Relaxed structures from a DFT study of the Al-terminated θ-CuAl2(110) / 3.3 O atoms per nm² / Al2-terminated θ-CuAl2(110) junction

They can include metastable forms and reference structures, such as a clean host or a free molecule. Learned potentials proposed many of the starting structures, and made any amorphous part.

The stack (Al66Cu36O2), relaxed in r2SCAN under constraints:
104
Lattice="8.3567 0 0 -4.0469 7.3115 0 0 0 37" pbc="T T F"
Al 3.536 1.273 6.5
Al -0.599 3.71 6.5
Al 3.624 6.147 6.5
Cu 1.425 0.054 7.27
Cu -0.642 1.273 7.27
Cu 5.647 2.491 7.27
Cu 3.58 3.71 7.27
Cu 1.512 4.929 7.27
Cu -0.555 6.147 7.27
Al 5.603 0.054 8.041
Al 1.469 2.491 8.041
Al -2.666 4.929 8.041
Al 0 0 9.392
Al 2.85 0.109 9.392
Al 4.222 2.437 9.392
Al -1.285 2.546 9.392
Al 0.088 4.874 9.392
Al 2.937 4.983 9.392
Al 5.603 0.054 10.744
Al 1.469 2.491 10.744
Al -2.666 4.929 10.744
Cu 1.423 0.057 11.493
Cu -0.643 1.273 11.514
Cu 5.649 2.49 11.493
Cu 3.577 3.711 11.493
Cu 1.512 4.929 11.514
Cu -0.553 6.147 11.493
Al 3.536 1.273 12.206
Al -0.603 3.713 12.241
Al 3.628 6.145 12.241
Al 6.291 1.22 13.619
Al 0.78 1.329 13.618
Al 2.153 3.659 13.619
Al 5.005 3.768 13.587
Al -1.981 6.093 13.588
Al 0.87 6.202 13.618
Al 3.535 1.276 14.837
Al -0.618 3.724 14.945
Al 3.641 6.139 14.945
Cu 1.415 0.026 15.717
Cu 5.654 2.525 15.717
Cu 3.602 3.736 15.717
Cu -0.579 6.128 15.717
Cu -0.644 1.276 15.793
Cu 1.511 4.932 15.793
Al 5.577 0.072 16.367
Al 1.492 2.48 16.365
Al -2.667 4.932 16.54
Al 2.794 0.021 17.905
O 4.64 0.626 17.905
O 2.43 1.929 17.905
Al 4.275 2.534 17.905
Al -1.244 2.587 17.905
Al 0.075 4.824 17.906
Al 2.947 5.042 17.905
Al 4.266 7.28 17.906
Al -2.667 4.935 19.271
Al 5.578 0.075 19.443
Al 1.492 2.484 19.443
Cu -0.643 1.279 20.02
Cu 1.511 4.935 20.02
Cu 1.415 0.031 20.093
Cu 5.654 2.528 20.093
Cu 3.601 3.738 20.093
Cu -0.578 6.131 20.093
Al -0.618 3.728 20.869
Al 3.641 6.143 20.868
Al 3.535 1.279 20.974
Al 6.291 1.226 22.194
Al 0.778 1.337 22.193
Al 2.151 3.666 22.194
Al 5.005 3.776 22.218
Al -1.982 6.099 22.219
Al 0.871 6.208 22.193
Al 3.535 1.284 23.607
Al -0.602 3.723 23.575
Al 3.625 6.157 23.574
Cu 1.424 0.066 24.308
Cu -0.643 1.284 24.308
Cu 5.646 2.503 24.308
Cu 3.579 3.721 24.308
Cu 1.511 4.94 24.308
Cu -0.556 6.158 24.308
Al 5.602 0.066 25.078
Al 1.468 2.503 25.078
Al -2.667 4.94 25.078
Al -0.001 0.011 26.43
Al 2.849 0.12 26.43
Al 4.221 2.448 26.43
Al -1.286 2.557 26.43
Al 0.087 4.886 26.43
Al 2.936 4.994 26.43
Al 5.602 0.066 27.781
Al 1.468 2.503 27.781
Al -2.667 4.94 27.781
Cu 1.424 0.066 28.551
Cu -0.643 1.284 28.551
Cu 5.646 2.503 28.551
Cu 3.579 3.721 28.551
Cu 1.511 4.94 28.551
Cu -0.556 6.158 28.551
Al 3.535 1.284 29.322
Al -0.6 3.721 29.322
Al 3.623 6.158 29.322

The stack (Al66Cu36O2), relaxed in r2SCAN under constraints:
104
Lattice="8.3567 0 0 -4.0469 7.3115 0 0 0 37" pbc="T T F"
Al 3.536 1.273 6.5
Al -0.599 3.71 6.5
Al 3.624 6.147 6.5
Cu 1.425 0.054 7.27
Cu -0.642 1.273 7.27
Cu 5.647 2.491 7.27
Cu 3.58 3.71 7.27
Cu 1.512 4.929 7.27
Cu -0.555 6.147 7.27
Al 5.603 0.054 8.041
Al 1.469 2.491 8.041
Al -2.666 4.929 8.041
Al 0 0 9.392
Al 2.85 0.109 9.392
Al 4.222 2.437 9.392
Al -1.285 2.546 9.392
Al 0.088 4.874 9.392
Al 2.937 4.983 9.392
Al 5.603 0.054 10.744
Al 1.469 2.491 10.744
Al -2.666 4.929 10.744
Cu 1.422 0.052 11.502
Cu -0.644 1.269 11.502
Cu 5.647 2.492 11.502
Cu 3.581 3.714 11.502
Cu 1.515 4.932 11.502
Cu -0.555 6.147 11.502
Al 3.539 1.271 12.216
Al -0.602 3.712 12.217
Al 3.623 6.147 12.243
Al 6.28 1.222 13.614
Al 0.781 1.329 13.608
Al 2.153 3.657 13.608
Al 5.01 3.763 13.614
Al -1.975 6.089 13.614
Al 0.863 6.208 13.613
Al 3.561 1.258 14.892
Al -0.63 3.729 14.892
Al 3.621 6.149 14.948
Cu 1.406 0.042 15.714
Cu -0.65 1.255 15.714
Cu 3.582 3.733 15.713
Cu 1.525 4.945 15.714
Cu 5.644 2.493 15.782
Cu -0.558 6.149 15.782
Al 1.465 2.494 16.444
Al 5.61 0.051 16.546
Al -2.679 4.937 16.546
O 2.574 1.841 17.909
Al 7.009 2.359 17.909
Al 4.279 2.63 17.909
O 0.357 3.148 17.909
Al 0.221 5.022 17.909
Al 2.977 5.059 17.909
Al 4.264 7.242 17.909
Al -1.337 7.279 17.909
Al 5.61 0.053 19.272
Al -2.679 4.939 19.272
Al 1.466 2.495 19.374
Cu 5.644 2.496 20.037
Cu -0.558 6.151 20.037
Cu 1.406 0.044 20.105
Cu -0.651 1.256 20.105
Cu 3.581 3.735 20.105
Cu 1.525 4.948 20.105
Al 3.561 1.261 20.926
Al -0.63 3.731 20.927
Al 3.62 6.152 20.874
Al 6.278 1.227 22.205
Al 0.779 1.334 22.209
Al 2.151 3.661 22.209
Al 5.008 3.768 22.204
Al -1.978 6.093 22.205
Al 0.861 6.213 22.204
Al 3.536 1.278 23.603
Al -0.608 3.72 23.603
Al 3.619 6.154 23.582
Cu 1.42 0.062 24.313
Cu -0.647 1.28 24.313
Cu 5.643 2.499 24.313
Cu 3.575 3.717 24.313
Cu 1.508 4.936 24.313
Cu -0.559 6.155 24.313
Al 5.599 0.062 25.084
Al 1.464 2.499 25.084
Al -2.67 4.936 25.084
Al -0.004 0.007 26.435
Al 2.845 0.116 26.435
Al 4.218 2.444 26.435
Al -1.289 2.553 26.435
Al 0.083 4.882 26.435
Al 2.933 4.99 26.435
Al 5.599 0.062 27.787
Al 1.464 2.499 27.787
Al -2.67 4.936 27.787
Cu 1.42 0.062 28.557
Cu -0.647 1.28 28.557
Cu 5.643 2.499 28.557
Cu 3.575 3.717 28.557
Cu 1.508 4.936 28.557
Cu -0.559 6.155 28.557
Al 3.531 1.28 29.327
Al -0.603 3.717 29.327
Al 3.619 6.155 29.327

The stack (Al66Cu36O2), relaxed in r2SCAN under constraints:
104
Lattice="8.3567 0 0 -4.0469 7.3115 0 0 0 37" pbc="T T F"
Al 3.536 1.273 6.5
Al -0.599 3.71 6.5
Al 3.624 6.147 6.5
Cu 1.425 0.054 7.27
Cu -0.642 1.273 7.27
Cu 5.647 2.491 7.27
Cu 3.58 3.71 7.27
Cu 1.512 4.929 7.27
Cu -0.555 6.147 7.27
Al 5.603 0.054 8.041
Al 1.469 2.491 8.041
Al -2.666 4.929 8.041
Al 0 0 9.392
Al 2.85 0.109 9.392
Al 4.222 2.437 9.392
Al -1.285 2.546 9.392
Al 0.088 4.874 9.392
Al 2.937 4.983 9.392
Al 5.603 0.054 10.744
Al 1.469 2.491 10.744
Al -2.666 4.929 10.744
Cu 1.424 0.052 11.504
Cu -0.637 1.273 11.504
Cu 5.646 2.488 11.496
Cu 3.582 3.713 11.504
Cu 1.515 4.925 11.504
Cu -0.553 6.15 11.496
Al 3.537 1.273 12.216
Al -0.605 3.714 12.204
Al 3.632 6.142 12.246
Al 6.302 1.214 13.594
Al 0.805 1.314 13.619
Al 2.18 3.646 13.62
Al 5.013 3.762 13.612
Al -1.972 6.089 13.613
Al 0.882 6.196 13.593
Al -0.589 3.708 14.845
Al 3.561 1.262 14.868
Al 3.703 6.104 14.951
Cu -0.64 1.203 15.724
Cu 5.721 2.525 15.721
Cu 1.578 4.966 15.724
Cu -0.545 6.071 15.722
Cu 1.488 0.072 15.807
Cu 3.598 3.651 15.807
Al 5.582 0.07 16.326
Al 1.433 2.516 16.322
Al -2.639 4.916 16.542
O 4.644 0.624 17.907
Al -1.245 2.366 17.906
Al 4.399 2.538 17.907
O 0.483 3.077 17.907
Al 0.268 4.933 17.907
Al 3.03 5.012 17.907
Al -1.195 7.224 17.907
Al 4.334 7.223 17.907
Al -2.64 4.919 19.272
Al 5.582 0.073 19.488
Al 1.434 2.518 19.491
Cu 1.487 0.075 20.006
Cu 3.597 3.654 20.007
Cu -0.641 1.206 20.09
Cu 5.721 2.528 20.091
Cu 1.577 4.968 20.09
Cu -0.546 6.074 20.092
Al 3.56 1.265 20.947
Al 3.702 6.107 20.865
Al -0.589 3.71 20.969
Al 6.299 1.22 22.219
Al 0.802 1.32 22.195
Al 2.176 3.652 22.195
Al 5.009 3.77 22.199
Al -1.976 6.096 22.2
Al 0.88 6.202 22.218
Al 3.533 1.282 23.601
Al -0.608 3.723 23.611
Al 3.629 6.152 23.573
Cu 1.421 0.064 24.309
Cu -0.646 1.283 24.309
Cu 5.643 2.502 24.309
Cu 3.576 3.72 24.309
Cu 1.509 4.939 24.309
Cu -0.559 6.157 24.309
Al 5.599 0.064 25.08
Al 1.465 2.502 25.08
Al -2.67 4.939 25.08
Al -0.004 0.01 26.431
Al 2.846 0.119 26.431
Al 4.218 2.447 26.431
Al -1.289 2.556 26.431
Al 0.084 4.884 26.431
Al 2.934 4.993 26.431
Al 5.599 0.064 27.783
Al 1.465 2.502 27.783
Al -2.67 4.939 27.783
Cu 1.421 0.064 28.553
Cu -0.646 1.283 28.553
Cu 5.643 2.502 28.553
Cu 3.576 3.72 28.553
Cu 1.509 4.939 28.553
Cu -0.559 6.157 28.553
Al 3.532 1.283 29.323
Al -0.602 3.72 29.323
Al 3.62 6.157 29.323

The stack (Al66Cu36O2), relaxed in r2SCAN under constraints:
104
Lattice="8.3567 0 0 -4.0469 7.3115 0 0 0 37" pbc="T T F"
Al 3.536 1.273 6.5
Al -0.599 3.71 6.5
Al 3.624 6.147 6.5
Cu 1.425 0.054 7.27
Cu -0.642 1.273 7.27
Cu 5.647 2.491 7.27
Cu 3.58 3.71 7.27
Cu 1.512 4.929 7.27
Cu -0.555 6.147 7.27
Al 5.603 0.054 8.041
Al 1.469 2.491 8.041
Al -2.666 4.929 8.041
Al 0 0 9.392
Al 2.85 0.109 9.392
Al 4.222 2.437 9.392
Al -1.285 2.546 9.392
Al 0.088 4.874 9.392
Al 2.937 4.983 9.392
Al 5.603 0.054 10.744
Al 1.469 2.491 10.744
Al -2.666 4.929 10.744
Cu 1.423 0.057 11.503
Cu -0.64 1.273 11.503
Cu 5.647 2.492 11.497
Cu 3.577 3.712 11.503
Cu 1.514 4.928 11.503
Cu -0.555 6.148 11.497
Al 3.529 1.278 12.215
Al -0.592 3.707 12.215
Al 3.624 6.148 12.238
Al 6.299 1.215 13.598
Al 0.78 1.33 13.635
Al 2.154 3.661 13.636
Al 4.992 3.776 13.597
Al -1.993 6.103 13.598
Al 0.88 6.199 13.597
Al 3.496 1.301 14.869
Al -0.565 3.695 14.869
Al 3.62 6.154 14.942
Cu 5.644 2.498 15.667
Cu -0.557 6.155 15.667
Cu 1.428 0.055 15.79
Cu -0.654 1.283 15.79
Cu 3.585 3.714 15.79
Cu 1.503 4.941 15.79
Al 5.551 0.09 16.357
Al -2.62 4.907 16.355
Al 1.465 2.499 16.567
Al 2.778 0.06 17.909
O 4.57 0.671 17.909
Al -1.306 2.468 17.908
Al 4.236 2.533 17.91
O -1.639 4.331 17.909
Al 0.151 4.94 17.909
Al 2.957 5.032 17.909
Al 4.282 7.279 17.91
Al 1.465 2.503 19.251
Al 5.552 0.094 19.462
Al -2.622 4.912 19.46
Cu 1.428 0.061 20.029
Cu -0.654 1.287 20.029
Cu 3.584 3.719 20.029
Cu 1.503 4.946 20.028
Cu 5.643 2.503 20.151
Cu -0.559 6.158 20.15
Al 3.496 1.306 20.95
Al -0.566 3.7 20.95
Al 3.62 6.159 20.879
Al 6.296 1.225 22.22
Al 0.777 1.34 22.184
Al 2.151 3.671 22.184
Al 4.989 3.786 22.219
Al -1.996 6.113 22.219
Al 0.877 6.21 22.219
Al 3.523 1.294 23.606
Al -0.597 3.722 23.606
Al 3.618 6.164 23.585
Cu 1.419 0.071 24.314
Cu -0.648 1.289 24.314
Cu 5.641 2.508 24.314
Cu 3.574 3.727 24.314
Cu 1.507 4.945 24.314
Cu -0.561 6.164 24.314
Al 5.597 0.071 25.085
Al 1.463 2.508 25.085
Al -2.672 4.945 25.085
Al -0.006 0.016 26.436
Al 2.844 0.125 26.436
Al 4.216 2.454 26.436
Al -1.291 2.562 26.436
Al 0.082 4.891 26.436
Al 2.932 4.999 26.436
Al 5.597 0.071 27.788
Al 1.463 2.508 27.788
Al -2.672 4.945 27.788
Cu 1.419 0.071 28.558
Cu -0.648 1.289 28.558
Cu 5.641 2.508 28.558
Cu 3.574 3.727 28.558
Cu 1.507 4.945 28.558
Cu -0.561 6.164 28.558
Al 3.53 1.289 29.328
Al -0.604 3.727 29.328
Al 3.618 6.164 29.328

The stack (Al66Cu36O2), relaxed in r2SCAN under constraints:
104
Lattice="8.3567 0 0 -4.0469 7.3115 0 0 0 37" pbc="T T F"
Al 3.536 1.273 6.5
Al -0.599 3.71 6.5
Al 3.624 6.147 6.5
Cu 1.425 0.054 7.27
Cu -0.642 1.273 7.27
Cu 5.647 2.491 7.27
Cu 3.58 3.71 7.27
Cu 1.512 4.929 7.27
Cu -0.555 6.147 7.27
Al 5.603 0.054 8.041
Al 1.469 2.491 8.041
Al -2.666 4.929 8.041
Al 0 0 9.392
Al 2.85 0.109 9.392
Al 4.222 2.437 9.392
Al -1.285 2.546 9.392
Al 0.088 4.874 9.392
Al 2.937 4.983 9.392
Al 5.603 0.054 10.744
Al 1.469 2.491 10.744
Al -2.666 4.929 10.744
Cu 1.421 0.06 11.491
Cu -0.647 1.273 11.493
Cu 5.645 2.491 11.524
Cu 3.584 3.708 11.499
Cu 1.518 4.929 11.486
Cu -0.557 6.149 11.514
Al 3.527 1.275 12.246
Al -0.591 3.707 12.215
Al 3.626 6.149 12.224
Al 6.301 1.244 13.639
Al 0.792 1.32 13.609
Al 2.128 3.656 13.593
Al 4.982 3.765 13.642
Al -2.012 6.086 13.594
Al 0.89 6.231 13.576
Al 3.503 1.349 14.941
Al -0.599 3.632 14.889
Al 3.615 6.171 14.852
Cu 3.504 3.713 15.739
Cu 1.463 4.941 15.699
Cu 1.461 0.076 15.776
Cu -0.603 1.311 15.752
Cu 5.625 2.511 15.823
Al -0.574 6.1 15.942
Al 5.69 0.1 16.366
Al 5.529 4.909 16.453
Al 1.43 2.549 16.583
Al 4.169 2.457 17.934
Al -1.269 2.723 17.93
Al 2.745 4.949 17.949
Al -0.019 0.141 17.958
O 4.623 5.551 17.962
O 2.445 6.852 17.956
Al 2.812 0.253 18.085
Cu 0.047 4.806 18.065
Al 1.386 2.612 19.319
Al 5.539 0.103 19.473
Al -2.736 5.029 19.47
Cu 5.584 2.569 20.047
Cu -0.7 1.369 20.137
Cu 3.502 3.768 20.144
Cu -0.62 6.222 20.118
Cu 1.353 0.17 20.157
Cu 1.463 4.996 20.207
Al 3.447 1.371 20.93
Al -0.642 3.785 20.887
Al 3.562 6.231 21.036
Al 6.221 1.321 22.247
Al 4.938 3.838 22.247
Al 0.703 1.415 22.276
Al 2.085 3.73 22.286
Al -2.055 6.174 22.259
Al 0.802 6.303 22.269
Al 3.457 1.366 23.635
Al -0.675 3.797 23.617
Al 3.549 6.238 23.672
Cu 1.348 0.145 24.37
Cu -0.719 1.364 24.37
Cu 5.57 2.582 24.37
Cu 3.503 3.801 24.37
Cu 1.436 5.019 24.37
Cu -0.632 6.238 24.37
Al 5.526 0.145 25.14
Al 1.392 2.582 25.14
Al -2.743 5.019 25.14
Al 8.28 0.091 26.492
Al 2.773 0.199 26.492
Al 4.145 2.528 26.492
Al -1.362 2.637 26.492
Al 0.011 4.965 26.492
Al 2.861 5.074 26.492
Al 5.526 0.145 27.843
Al 1.392 2.582 27.843
Al -2.743 5.019 27.843
Cu 1.348 0.145 28.613
Cu -0.719 1.364 28.613
Cu 5.57 2.582 28.613
Cu 3.503 3.801 28.613
Cu 1.436 5.019 28.613
Cu -0.632 6.238 28.613
Al 3.459 1.364 29.384
Al -0.675 3.801 29.384
Al 3.547 6.238 29.384

The stack (Al66Cu36O2), relaxed in r2SCAN under constraints:
104
Lattice="8.3567 0 0 -4.0469 7.3115 0 0 0 37" pbc="T T F"
Al 3.536 1.273 6.5
Al -0.599 3.71 6.5
Al 3.624 6.147 6.5
Cu 1.425 0.054 7.27
Cu -0.642 1.273 7.27
Cu 5.647 2.491 7.27
Cu 3.58 3.71 7.27
Cu 1.512 4.929 7.27
Cu -0.555 6.147 7.27
Al 5.603 0.054 8.041
Al 1.469 2.491 8.041
Al -2.666 4.929 8.041
Al 0 0 9.392
Al 2.85 0.109 9.392
Al 4.222 2.437 9.392
Al -1.285 2.546 9.392
Al 0.088 4.874 9.392
Al 2.937 4.983 9.392
Al 5.603 0.054 10.744
Al 1.469 2.491 10.744
Al -2.666 4.929 10.744
Cu 1.427 0.055 11.518
Cu -0.631 1.276 11.488
Cu 5.647 2.497 11.491
Cu 3.571 3.713 11.509
Cu 1.509 4.927 11.499
Cu -0.56 6.142 11.501
Al 3.542 1.27 12.214
Al -0.598 3.706 12.222
Al 3.618 6.154 12.242
Al 6.29 1.182 13.543
Al 0.75 1.335 13.647
Al 2.156 3.637 13.63
Al 5.008 3.822 13.569
Al -1.979 6.125 13.647
Al 0.866 6.193 13.61
Al 3.439 1.212 14.888
Al -0.571 3.757 14.856
Al 3.599 6.171 14.942
Cu 1.53 4.936 15.737
Cu 1.402 0.086 15.845
Cu 7.64 1.273 15.771
Al 5.572 2.42 15.802
Cu 3.599 3.703 15.778
Cu -0.535 6.177 15.751
Al 1.453 2.516 16.429
Al -2.665 5.008 16.453
Al 1.569 7.235 16.642
Al 2.945 0.283 17.924
O -1.69 4.398 17.949
Al 3.041 4.924 17.943
Al 0.152 4.993 17.948
Cu 4.181 2.444 18.026
Al -1.341 2.493 18.047
O 0.497 3.085 17.953
Al 4.287 7.254 17.957
Al 5.615 0.124 19.337
Al 1.519 2.539 19.441
Al -2.63 4.934 19.49
Cu 1.46 0.083 20.041
Cu 3.609 3.754 20.128
Cu 1.548 4.995 20.129
Cu -0.506 6.2 20.132
Cu -0.621 1.277 20.151
Cu 5.678 2.507 20.198
Al 3.586 1.301 20.897
Al 3.63 6.193 20.929
Al -0.552 3.744 21.022
Al 0.823 1.346 22.242
Al 2.183 3.682 22.248
Al -1.94 6.141 22.24
Al 6.323 1.238 22.28
Al 5.041 3.813 22.265
Al 0.899 6.231 22.267
Al 3.57 1.298 23.617
Al 3.657 6.179 23.633
Al -0.56 3.738 23.659
Cu 1.459 0.083 24.362
Cu -0.608 1.302 24.362
Cu 5.682 2.52 24.362
Cu 3.614 3.739 24.362
Cu 1.547 4.957 24.362
Cu -0.52 6.176 24.362
Al 5.638 0.083 25.132
Al 1.503 2.52 25.132
Al -2.631 4.957 25.132
Al 0.035 0.029 26.483
Al 2.884 0.137 26.483
Al 4.257 2.466 26.483
Al -1.25 2.575 26.483
Al 0.122 4.903 26.483
Al 2.972 5.012 26.483
Al 5.638 0.083 27.835
Al 1.503 2.52 27.835
Al -2.631 4.957 27.835
Cu 1.459 0.083 28.605
Cu -0.608 1.302 28.605
Cu 5.682 2.52 28.605
Cu 3.614 3.739 28.605
Cu 1.547 4.957 28.605
Cu -0.52 6.176 28.605
Al 3.571 1.302 29.376
Al -0.564 3.739 29.376
Al 3.658 6.176 29.376

The stack (Al66Cu36O2), relaxed in r2SCAN under constraints:
104
Lattice="8.3567 0 0 -4.0469 7.3115 0 0 0 37" pbc="T T F"
Al 3.536 1.273 6.5
Al -0.599 3.71 6.5
Al 3.624 6.147 6.5
Cu 1.425 0.054 7.27
Cu -0.642 1.273 7.27
Cu 5.647 2.491 7.27
Cu 3.58 3.71 7.27
Cu 1.512 4.929 7.27
Cu -0.555 6.147 7.27
Al 5.603 0.054 8.041
Al 1.469 2.491 8.041
Al -2.666 4.929 8.041
Al 0 0 9.392
Al 2.85 0.109 9.392
Al 4.222 2.437 9.392
Al -1.285 2.546 9.392
Al 0.088 4.874 9.392
Al 2.937 4.983 9.392
Al 5.603 0.054 10.744
Al 1.469 2.491 10.744
Al -2.666 4.929 10.744
Cu 1.421 0.065 11.494
Cu -0.657 1.282 11.503
Cu 5.642 2.498 11.513
Cu 3.574 3.705 11.516
Cu 1.513 4.927 11.51
Cu -0.547 6.145 11.485
Al 3.539 1.265 12.226
Al 3.626 6.151 12.192
Al -0.607 3.718 12.272
Al -1.976 6.057 13.534
Al 6.262 1.23 13.633
Al 0.759 1.371 13.58
Al 2.119 3.684 13.642
Al 0.807 6.23 13.63
Al 4.979 3.775 13.653
Al 3.407 6.138 14.848
Al 3.538 1.321 14.902
Al -0.746 3.788 14.985
Cu 3.549 3.791 15.742
Cu -0.663 1.247 15.751
Cu 5.592 2.479 15.798
Cu 1.439 4.971 15.76
Cu -0.622 6.223 15.822
Al -2.762 7.199 15.788
Al 1.432 2.56 16.486
Al 5.549 0.083 16.605
Cu -2.584 4.794 16.774
O 2.549 1.877 17.937
Al 6.955 2.44 17.931
Al 4.243 2.712 17.927
Al 0.116 5.032 17.947
Al 2.938 5.102 17.917
Al 2.696 0.013 18.037
O 0.335 3.164 17.97
Al 4.189 7.294 18.104
Al 5.555 0.099 19.337
Al -2.728 4.986 19.314
Al 1.439 2.528 19.42
Cu 5.589 2.546 20.088
Cu 1.477 4.987 20.148
Cu -0.602 6.183 20.114
Cu 1.364 0.1 20.196
Cu -0.706 1.324 20.181
Cu 3.529 3.78 20.152
Al 3.571 6.195 20.933
Al 3.518 1.31 20.991
Al -0.678 3.775 20.995
Al 6.222 1.275 22.272
Al 0.73 1.39 22.285
Al 2.104 3.715 22.27
Al 4.953 3.814 22.263
Al -2.031 6.134 22.277
Al 0.814 6.256 22.268
Al 3.568 6.202 23.645
Al 3.483 1.327 23.672
Al -0.658 3.768 23.671
Cu 1.369 0.11 24.382
Cu -0.698 1.329 24.382
Cu 5.591 2.547 24.382
Cu 3.524 3.766 24.382
Cu 1.457 4.984 24.382
Cu -0.611 6.203 24.382
Al 5.547 0.11 25.152
Al 1.413 2.547 25.152
Al -2.722 4.984 25.152
Al 8.301 0.056 26.504
Al 2.794 0.164 26.504
Al 4.166 2.493 26.504
Al -1.341 2.602 26.504
Al 0.032 4.93 26.504
Al 2.881 5.039 26.504
Al 5.547 0.11 27.855
Al 1.413 2.547 27.855
Al -2.722 4.984 27.855
Cu 1.369 0.11 28.626
Cu -0.698 1.329 28.626
Cu 5.591 2.547 28.626
Cu 3.524 3.766 28.626
Cu 1.457 4.984 28.626
Cu -0.611 6.203 28.626
Al 3.48 1.329 29.396
Al -0.654 3.766 29.396
Al 3.568 6.203 29.396

The stack (Al66Cu36O2), relaxed in r2SCAN under constraints:
104
Lattice="8.3567 0 0 -4.0469 7.3115 0 0 0 37" pbc="T T F"
Al 3.536 1.273 6.5
Al -0.599 3.71 6.5
Al 3.624 6.147 6.5
Cu 1.425 0.054 7.27
Cu -0.642 1.273 7.27
Cu 5.647 2.491 7.27
Cu 3.58 3.71 7.27
Cu 1.512 4.929 7.27
Cu -0.555 6.147 7.27
Al 5.603 0.054 8.041
Al 1.469 2.491 8.041
Al -2.666 4.929 8.041
Al 0 0 9.392
Al 2.85 0.109 9.392
Al 4.222 2.437 9.392
Al -1.285 2.546 9.392
Al 0.088 4.874 9.392
Al 2.937 4.983 9.392
Al 5.603 0.054 10.744
Al 1.469 2.491 10.744
Al -2.666 4.929 10.744
Cu 1.429 0.056 11.502
Cu -0.63 1.271 11.486
Cu 5.643 2.494 11.495
Cu 3.569 3.708 11.494
Cu 1.513 4.929 11.505
Cu -0.561 6.15 11.506
Al 3.524 1.284 12.243
Al -0.601 3.708 12.213
Al 3.641 6.138 12.245
Al 6.325 1.216 13.52
Al 0.783 1.343 13.623
Al 2.179 3.638 13.642
Al 4.979 3.818 13.572
Al -2.032 6.119 13.641
Al 0.794 6.1 13.599
Al 3.381 1.26 14.937
Al -0.573 3.762 14.911
Al 3.633 6.138 14.962
Cu 5.561 0.057 15.55
Cu -0.652 1.37 15.741
Cu 1.368 0.085 15.83
Al 5.627 2.477 15.816
Cu 3.587 3.717 15.843
Cu 1.472 4.9 15.76
Cu -0.62 6.12 15.766
Al 1.415 2.54 16.618
Al -2.679 5.021 16.676
Al 0.021 0.265 17.966
Al 0.019 4.883 17.96
Al 2.753 4.911 17.956
Al -1.303 7.292 17.954
O 4.307 0.864 18.082
Al -1.279 2.685 18.102
Al 4.244 2.664 18.099
O 2.76 6.706 18.06
Al 5.563 0.123 19.207
Al 1.393 2.58 19.359
Al -2.694 4.988 19.393
Cu 1.38 0.129 20.121
Cu -0.698 1.348 20.212
Cu 5.609 2.564 20.239
Cu 3.519 3.8 20.16
Cu 1.443 5.006 20.188
Cu -0.598 6.206 20.189
Al 3.446 1.364 21.016
Al -0.644 3.784 20.958
Al 3.604 6.208 21.016
Al 6.236 1.281 22.315
Al 0.737 1.398 22.299
Al 2.101 3.731 22.302
Al 4.95 3.851 22.312
Al -2.031 6.177 22.294
Al 0.816 6.273 22.298
Al 3.482 1.349 23.705
Al -0.65 3.785 23.672
Al 3.573 6.222 23.703
Cu 1.373 0.129 24.41
Cu -0.694 1.348 24.41
Cu 5.595 2.566 24.41
Cu 3.528 3.785 24.41
Cu 1.461 5.004 24.41
Cu -0.607 6.222 24.41
Al 5.551 0.129 25.181
Al 1.417 2.566 25.181
Al -2.718 5.004 25.181
Al 8.305 0.075 26.532
Al 2.798 0.184 26.532
Al 4.17 2.512 26.532
Al -1.337 2.621 26.532
Al 0.036 4.949 26.532
Al 2.886 5.058 26.532
Al 5.551 0.129 27.884
Al 1.417 2.566 27.884
Al -2.718 5.004 27.884
Cu 1.373 0.129 28.654
Cu -0.694 1.348 28.654
Cu 5.595 2.566 28.654
Cu 3.528 3.785 28.654
Cu 1.461 5.004 28.654
Cu -0.607 6.222 28.654
Al 3.484 1.348 29.424
Al -0.65 3.785 29.424
Al 3.572 6.222 29.424
